Monoclinic Y4Te3SeS3 from first principles

Y4Te3SeS3 was modelled from Y4Te3S4 (C2/m; itself a constructed crystal) by replacing 25% of the S by Se in an ordered pattern.

How was it computed?
The geometry is from r2SCAN (our DFT code, 500 eV cutoff) under symmetry constraints. Single-point runs followed with the hybrid HSE06 (VASP). Values from PBEsol (our DFT code) follow a separate relaxation.

Computing times, on virtual CPUs of a shared AMD EPYC server
Method | k-points | One run
r2SCAN (our DFT code) | 4×4×4 | 1.7 min on 1 CPU
PBEsol (our DFT code) | 4×4×4 | 54 s on 1 CPU
TM (VASP) | 4×4×4 | not given
HSE06 (VASP) | 2×2×2 | not given
DD-RSH-CAM (VASP) | 2×2×2 | not given
One run is the wall time to compute the 11-atom cell from scratch, at fixed geometry with those k-points, plus any analysis of its bands, orbitals and charges, which differs between methods. One run of DD-RSH-CAM (VASP) leaves out the run for its permittivity.

Spin-orbit coupling is left out of the properties listed below, though the crystal holds Te. The formation energy's elemental references include the S8 molecule.

Where are the atoms?
The crystal is monoclinic (C2). Its primitive cell in POSCAR format:
Y4Te3SeS3
1.0
3.3999 -6.9572 -0.0195
3.3999 6.9572 -0.0195
-1.5848 0 6.6296
Se S Y Te
1 3 4 3
Direct
0.7109 0.2891 0
0.2836 0.7164 0
0.7875 0.2125 0.5
0.2144 0.7856 0.5
0.9091 0.5862 0.7386
0.1023 0.4205 0.2571
0.4138 0.0909 0.2614
0.5795 0.8977 0.7429
0.0002 0.9998 0
0.3675 0.3687 0.6288
0.6313 0.6325 0.3712

What does the calculation predict?
Property | r2SCAN | HSE06 | PBEsol
Band gap (eV) | 1.72 | 2.18 | 1.30
Formation energy (eV/atom) | −1.968 | n/a | −1.711
Volume per atom (Å³) | 28.47 | n/a | 27.20
Harmonic-mean electron mass (m_e) | 0.427 | n/a | 0.346
Harmonic-mean hole mass (m_e) | 0.65 | n/a | n/a

In r2SCAN the gap is indirect; the valence edge is mainly Te p; the conduction edge is mainly Te p and Y d.

What is known of its stability?
At 0 K, r2SCAN finds a vibration that is very soft or unstable.